Relaxed structures: amorphous Hf61Ti25Ta14 oxide

A learned potential made each cell by melting and quenching, and DFT then relaxed it at 0 K.

A cell of the glass, with its volume free (Hf20O66Ta4Ti8), relaxed in r2SCAN+rVV10:
98
Lattice="10.6099 0 0 0 10.6099 0 0 0 10.6099" pbc="T T T"
O 4.692 0.957 0.114
Ti 1.276 4.51 0.128
Hf 7.06 0.642 0.279
Hf 4.605 2.987 0.34
O 5.772 6.718 0.467
O 0.488 0.287 0.621
O 0.226 2.957 0.55
O 8.948 7.453 0.569
O 3.031 9.393 0.552
O 8.83 1.597 0.898
O 6.556 2.547 0.932
O 7.578 5.135 1.022
Hf 9.696 9.358 1.1
O 2.811 2.075 1.413
Hf 6.078 8.458 1.428
O 7.687 9.738 1.604
Ta 3.468 0.208 1.668
Hf 8.433 3.437 1.745
O 2.045 4.699 1.75
O 9.982 5.078 2.031
O 4.57 4.014 2.073
Hf 0.536 1.604 2.155
Ti 8.936 6.582 2.191
Hf 5.953 5.553 2.359
O 4.95 9.839 2.439
O 4.71 7.237 2.525
O 7.228 7.206 2.596
O 10.453 7.805 2.584
O 1.937 0.025 2.812
Hf 1.215 5.967 3.04
O 2.26 7.735 3.013
O 10.074 10.516 2.962
O 9.655 2.651 3.216
O 4.189 1.33 3.341
Ti 3.355 3.032 3.27
O 7.255 4.093 3.316
O 1.577 2.668 3.677
O 7.031 0.48 3.866
Hf 1.026 9.144 3.929
O 2.982 5.563 4.044
Ta 3.889 7.203 4.217
O 8.787 6.158 4.251
O 5.606 5.824 4.448
Hf 5.228 10.417 4.47
Ta 8.699 0.023 4.63
O 0.455 5.18 4.689
O 9.579 8.942 4.769
O 3.261 9.121 4.754
Hf 10.598 3.316 4.933
O 5.68 8.48 4.912
O 3.995 3.172 4.971
Hf 7.345 4.977 5.161
O 9.923 1.287 5.421
O 1.095 7.627 5.356
Hf 9.748 7.088 5.798
O 1.356 10.175 5.999
O 9.015 3.948 6.129
O 5.026 0.848 6.182
O 7.845 10.28 6.214
O 7.499 6.717 6.319
O 3.957 7.17 6.321
O 1.19 2.683 6.53
O 6.337 3.659 6.504
Ta 4.772 2.723 6.587
Ti 5.881 7.576 6.587
Hf 2.429 8.514 6.711
Ti 0.512 0.872 6.895
O 3.519 4.14 7.362
O 10.22 5.93 7.361
O 9.515 8.398 7.397
O 5.967 9.081 7.607
O 9.768 0.336 7.914
Ti 9.596 4.198 7.985
O 5.668 6.248 8.099
O 1.339 7.646 8.092
Hf 8.03 9.621 8.127
Ti 2.162 2.971 8.243
O 4.005 1.86 8.281
O 3.259 9.337 8.416
O 1.335 1.349 8.655
Ti 4.216 5.294 8.718
O 6.766 0.746 8.835
O 9.024 2.729 8.821
O 0.75 4.012 8.762
Hf 4.898 10.543 8.764
Hf 9.935 7.16 9.04
O 7.832 7.734 9.021
O 8.841 5.289 9.282
O 5.495 4.356 9.722
Hf 6.999 6.029 9.709
O 3.407 6.508 9.67
Hf 10.095 1.315 9.761
O 2.93 3.828 9.889
Hf 2.186 8.078 9.863
O 8.766 10.266 10.008
O 0.282 8.672 10.16
O 0.846 6.219 10.339
O 5.863 9.492 10.314

A cell of the glass, with its volume free (Hf20O66Ta4Ti8), relaxed in r2SCAN+rVV10:
98
Lattice="10.4949 0 0 0 10.4949 0 0 0 10.4949" pbc="T T T"
O 8.363 1.342 0.23
O 4.272 9.832 0.177
O 7.365 6.847 0.335
O 1.222 10.131 0.324
Ti 10.183 0.763 0.544
O 2.992 1.569 0.571
Hf 2.102 3.469 0.636
Hf 8.953 8.178 0.701
O 8.258 4.629 1.061
Ti 6.772 1.186 1.27
O 5.646 2.575 1.318
Ta 2.766 10.199 1.287
O 2.357 5.518 1.423
O 0.193 7.107 1.435
O 5.003 5.138 1.836
O 5.454 7.708 1.768
Ti 3.861 6.651 1.856
O 2.627 8.375 1.882
O 9.467 9.764 1.965
Hf 6.871 5.958 2.111
O 0.647 3.945 2.167
O 10.295 1.573 2.312
O 6.786 10.261 2.433
O 2.948 3.093 2.591
Hf 9.149 3.583 2.592
O 7.908 1.922 2.736
O 8.061 7.574 2.701
Ti 4.777 3.311 2.767
Hf 1.056 5.979 2.956
O 2.116 0.302 3.071
Ti 8.777 0.317 3.277
O 7.266 4.371 3.442
Hf 1.385 2.206 3.614
O 3.004 6.688 3.583
O 9.674 5.495 3.691
Hf 6.185 8.671 3.706
O 4.344 9.353 3.672
O 5.129 1.921 3.778
O 0.676 7.901 3.83
O 5.885 6.516 3.914
Hf 2.471 8.842 4.097
O 10.18 3.087 4.374
Hf 9.28 7.629 4.492
O 8.061 9.462 4.527
O 4.66 4.319 4.595
O 9.921 0.578 4.782
O 1.698 4.859 4.775
Ta 6.716 5.094 5.154
O 2.527 2.162 5.357
Hf 3.513 5.829 5.491
O 7.692 6.79 5.489
Hf 4.625 2.364 5.67
Ta 10.465 4.539 5.704
O 5.723 8.583 5.73
O 10.385 6.467 5.787
O 3.272 7.816 5.83
O 2.374 10.058 5.807
O 6.466 3.271 5.993
O 5.091 0.509 6.121
O 8.492 4.427 6.075
O 9.857 8.653 6.257
Ti 9.149 10.336 6.333
O 5.477 5.835 6.512
Ta 4.134 9.493 6.645
O 0.334 2.885 6.805
Hf 1.662 1.162 7.01
Hf 6.639 7.566 7.23
O 3.119 5.205 7.305
O 8.047 1.369 7.378
Ti 7.808 3.162 7.391
O 10.449 0.305 7.495
O 7.754 9.303 7.522
O 0.331 5.152 7.585
O 4.539 2.817 7.691
Hf 10.26 7.189 7.695
O 8.26 6.549 7.912
O 3.303 0.261 8.039
O 5.044 8.699 8.181
Hf 4.642 4.76 8.467
O 2.03 2.406 8.587
Ti 0.476 3.542 8.613
O 6.671 4.063 8.576
O 1.438 7.697 8.602
O 9.072 3.714 8.782
O 5.873 6.434 8.97
Hf 7.75 0.102 9.091
Hf 4.123 1.647 9.341
Hf 7.984 5.386 9.538
O 6.042 1.096 9.679
O 9.775 6.782 9.747
O 1.265 4.802 9.812
O 9.464 9.735 9.895
O 3.87 3.758 10.02
Hf 5.37 8.133 10.192
Hf 1.443 6.753 10.325
O 0.382 2.368 10.407
O 7.076 9.212 10.387
O 3.623 6.999 10.45

A cell of the glass, with its volume free (Hf19O69Ta6Ti8), relaxed in r2SCAN+rVV10:
102
Lattice="10.8053 0 0 0 10.8053 0 0 0 10.8053" pbc="T T T"
O 1.064 2.82 0.01
O 4.721 6.687 0.209
O 6.088 2.244 0.423
O 9.628 7.791 0.394
Hf 10.326 9.857 0.421
Hf 7.532 0.581 0.6
Ti 1.954 1.122 0.61
Ti 8.009 6.564 0.552
O 8.45 2.402 1.018
Hf 10.208 3.345 0.978
O 9.65 5.255 0.96
O 2.147 6.19 1.02
O 4.224 4.379 1.06
Ta 0.361 6.621 1.154
O 2.857 10.416 1.155
O 0.346 0.596 1.525
Hf 4.426 2.466 1.674
O 0.85 8.539 1.675
O 8.604 10.078 1.82
O 4.262 8.42 1.895
Hf 3.874 6.312 2.081
O 2.475 2.007 2.307
O 7.645 6.748 2.281
O 5.318 0.776 2.422
Ta 2.473 9.15 2.523
O 10.624 2.944 2.935
O 0.305 6.013 2.96
O 2.915 4.868 3.434
O 7.738 1.34 3.504
Ti 1.087 1.397 3.532
O 8.039 4.195 3.513
O 5.304 5.858 3.478
O 2.643 7.426 3.463
O 4.982 3.005 3.659
O 1.912 10.423 3.729
Hf 8.541 10.149 3.837
Ti 8.98 2.687 3.882
O 10.15 0.791 4.128
Hf 7.294 5.946 4.077
Ta 5.786 1.187 4.192
Ti 1.501 6.06 4.368
O 6.502 10.164 4.384
Ti 4.298 4.578 4.562
O 10.205 9.237 4.621
O 7.976 8.155 4.741
O 4.322 0.593 5.184
O 1.522 1.674 5.259
O 0.617 7.26 5.304
O 8.826 5.911 5.476
O 0.768 4.659 5.578
O 6.015 4.88 5.61
O 9.261 2.86 5.654
O 6.649 2.242 5.823
O 3.145 5.84 5.834
Ta 9.675 7.782 5.885
O 5.095 8.003 5.906
O 8.496 10.707 5.913
Hf 10.667 10.781 6.04
O 3.823 3.464 6.115
Hf 6.611 9.196 6.192
Hf 9.793 4.546 6.619
Hf 3.15 1.192 6.688
O 1.64 10.599 7.009
Ta 5.881 3.624 7.073
Hf 2.173 4.37 7.11
O 10.185 9.083 7.155
Hf 7.911 1.281 7.263
Hf 4.081 7.051 7.267
O 7.785 7.886 7.292
O 10.281 6.487 7.396
O 4.935 1.934 7.511
O 6.493 10.652 7.514
O 9.99 1.207 7.614
O 2.452 8.106 7.576
O 7.743 3.592 7.747
O 2.193 2.496 7.954
O 0.335 4.057 8.005
O 5.777 5.689 8.066
O 3.623 0.047 8.456
O 3.242 5.358 8.536
Ti 6.945 7.094 8.693
O 5.286 8.1 8.667
Ta 2.072 9.562 8.714
Hf 0.379 2.225 8.933
O 5.543 3.443 9.125
Ti 10.263 7.231 9.08
O 7.268 1.486 9.253
O 8.561 6.351 9.317
Hf 5.123 1.217 9.4
O 0.402 8.871 9.559
O 1.15 0.401 9.796
O 9.548 3.146 9.77
Hf 7.542 3.36 10.045
Hf 4.641 5.019 10.015
O 0.475 6.164 9.968
O 3.11 8.808 10.052
O 8.992 10.791 10.211
O 6.976 7.886 10.521
O 5.856 10.478 10.612
O 3.614 1.808 10.669
O 6.817 5.13 10.725
Hf 4.963 8.672 10.724

A cell of the glass, with its volume free (Hf20O66Ta4Ti8), relaxed in r2SCAN+rVV10:
98
Lattice="10.5758 0 0 0 10.5758 0 0 0 10.5758" pbc="T T T"
O 10.399 1.86 0.095
O 2.341 1.789 0.199
O 2.405 9.504 0.213
Hf 8.579 0.914 0.604
O 2.9 6.99 0.739
O 5.272 8.41 0.747
O 6.973 5.948 0.834
O 0.422 7.517 0.774
O 8.518 3.513 0.985
O 6.685 1.534 1.102
Ta 1.097 5.791 1.07
O 4.464 2.71 1.175
Hf 6.404 3.621 1.158
O 7.453 9.768 1.218
Ti 5.658 10.545 1.291
Ta 7.404 7.82 1.422
O 0.477 10.364 1.698
O 2.467 4.697 1.796
Hf 1.603 8.69 1.887
Hf 4.46 6.832 2.036
O 5.204 4.914 2.192
O 10.199 5.297 2.225
Hf 2.76 2.779 2.285
O 9.153 1.43 2.447
O 8.911 7.694 2.431
O 0.71 2.807 2.818
Hf 9.368 3.499 2.849
O 3.452 8.478 2.777
O 6.195 7.646 2.94
O 4.93 0.088 2.966
O 1.357 6.897 3.127
O 2.395 0.916 3.169
O 7.069 3.378 3.347
Hf 0.284 0.851 3.487
Hf 9.938 6.724 3.834
Ti 3.519 10.232 4.03
O 3.654 3.251 4.056
Hf 5.333 4.403 4.117
O 4.178 6.315 4.054
O 1.678 9.297 4.105
O 7.471 0.284 4.287
O 9.776 9.699 4.259
O 9.351 4.954 4.587
O 9.515 2.318 4.702
Ti 2.585 7.464 4.665
Hf 7.438 2.089 5.043
O 6.578 5.668 5.011
Hf 5.788 7.635 5.03
O 8.175 7.594 5.05
O 3.952 8.658 5.127
Ti 8.182 9.523 5.287
O 0.441 7.44 5.41
O 0.858 0.681 5.629
O 3.626 0.594 5.741
O 5.605 2.977 5.668
Ti 0.43 9.558 5.738
O 1.727 3.433 5.86
O 6.397 9.348 6.017
Hf 3.506 2.655 6.216
Hf 10.414 3.541 6.181
O 2.707 6.274 6.154
Hf 8.054 5.673 6.4
O 8.192 3.568 6.502
O 7.303 1.134 6.817
O 5.265 7.104 6.774
O 1.802 8.858 6.804
O 9.322 9.553 6.835
O 10.218 5.433 6.966
Hf 1.074 6.875 7.324
Ti 2.712 10.476 7.433
O 6.4 5.022 7.64
Ti 6.038 10.441 7.551
O 3.889 3.907 7.773
Hf 4.189 5.871 7.751
O 8 7.137 7.793
O 2.983 1.638 7.981
O 10.478 2.855 8.047
Hf 6.936 2.971 8.094
O 4.168 9.599 8.169
O 5.468 1.552 8.297
O 10.517 7.833 8.631
O 2.672 6.972 8.656
Ta 8.958 8.812 8.718
O 7.092 9.706 8.695
O 1.332 10.554 8.695
O 8.372 4.578 9.067
Hf 7.044 6.108 9.331
O 8.188 2.044 9.404
O 5.082 6.664 9.427
Hf 4.14 2.17 9.738
Ta 9.76 3.376 9.665
O 5.835 3.637 9.808
Hf 3.794 8.332 9.84
O 9.552 10.095 9.96
O 0.489 4.742 10.192
O 8.089 7.748 10.15
Ti 1.143 0.421 10.416
O 4.635 0.302 10.452

A cell of the glass, with its volume free (Hf20O68Ta4Ti9), relaxed in r2SCAN+rVV10:
101
Lattice="10.6489 0 0 0 10.6489 0 0 0 10.6489" pbc="T T T"
O 7.451 3.486 0.073
Hf 5.673 9.041 0.148
O 5.235 2.466 0.354
Hf 9.443 3.161 0.395
O 7.596 8.418 0.458
O 9.827 10.225 0.581
O 6.641 0.258 0.682
Ta 8.497 6.805 0.804
O 2.872 6.054 1.218
O 1.224 8.275 1.226
O 2.8 2.242 1.323
Hf 6.028 4.293 1.306
O 9.436 4.988 1.313
Ta 4.161 1.057 1.4
Ti 2.647 4.187 1.46
O 4.832 7.962 1.601
Hf 1.06 10.318 1.733
O 6.874 6.107 1.822
O 3.198 10.103 1.753
Hf 8.353 10.609 1.935
O 8.891 2.011 2.027
O 1.063 4.043 2.438
O 4.302 4.177 2.425
O 9.434 7.283 2.358
Hf 2.818 7.816 2.522
O 0.928 1.398 2.706
O 6.697 3.219 2.828
O 7.282 9.019 2.873
O 4.883 1.401 3.048
O 9.985 9.973 2.97
Hf 10.347 5.503 3.2
Hf 5.899 7.329 3.324
O 1.197 6.822 3.425
O 1.766 9.281 3.493
O 7.621 0.716 3.836
Ti 8.14 2.647 3.871
O 8.696 4.526 4.018
O 4.016 6.974 3.978
Ta 1.059 2.595 4.072
Hf 10.647 8.479 4.057
Hf 5.04 3.112 4.196
O 5.135 9.395 4.163
O 2.925 2.732 4.378
O 5.994 5.473 4.454
Ti 7.26 9.716 4.592
O 9.83 2.072 4.669
O 0.564 4.411 4.86
O 9.713 6.782 4.981
O 7.002 7.69 5.067
O 6.857 2.978 5.271
O 8.895 9.463 5.396
Hf 7.922 5.775 5.502
O 1.344 1.432 5.645
O 4.886 1.415 5.823
O 0.542 9.427 5.805
Ti 4.587 9.867 5.787
Hf 4.415 5.965 5.92
O 4.266 3.944 5.976
O 2.414 6.231 6.072
Hf 10.094 0.67 6.207
O 6.381 10 6.363
Hf 3.037 2.114 6.548
Ti 1.075 5.235 6.461
O 4.626 8.124 6.506
O 8.246 1.404 6.693
Ti 6.593 1.815 6.846
O 3.212 10.555 6.948
O 8.686 4.686 7.023
O 6.316 6.011 6.963
Hf 10.053 8.377 7.066
O 1.758 3.743 7.331
O 8.366 7.289 7.347
Hf 6.558 8.134 7.268
O 0.059 6.434 7.483
O 0.174 1.503 7.896
O 9.2 9.978 7.928
O 4.294 5.617 8.072
O 6.356 3.217 8.294
O 6.184 0.784 8.431
O 0.834 9.145 8.433
Ti 9.267 5.556 8.477
O 2.754 1.768 8.616
Ti 6.096 5.028 8.637
Hf 2.916 10.217 8.942
Ti 1.419 3.016 9.134
O 5.833 8.146 9.081
O 10.18 4.189 9.305
Hf 10.263 0.288 9.376
O 1.599 6.178 9.354
O 7.647 5.767 9.511
O 3.167 8.251 9.705
O 8.6 1.515 9.846
Hf 3.467 6.199 9.793
Ta 6.69 1.75 9.926
O 9.752 7.099 9.993
Hf 0.984 7.878 9.98
O 2.531 4.064 10.225
O 4.432 10.619 10.201
O 5.226 5.199 10.307
O 1.507 10.495 10.31
O 0.443 2.124 10.438
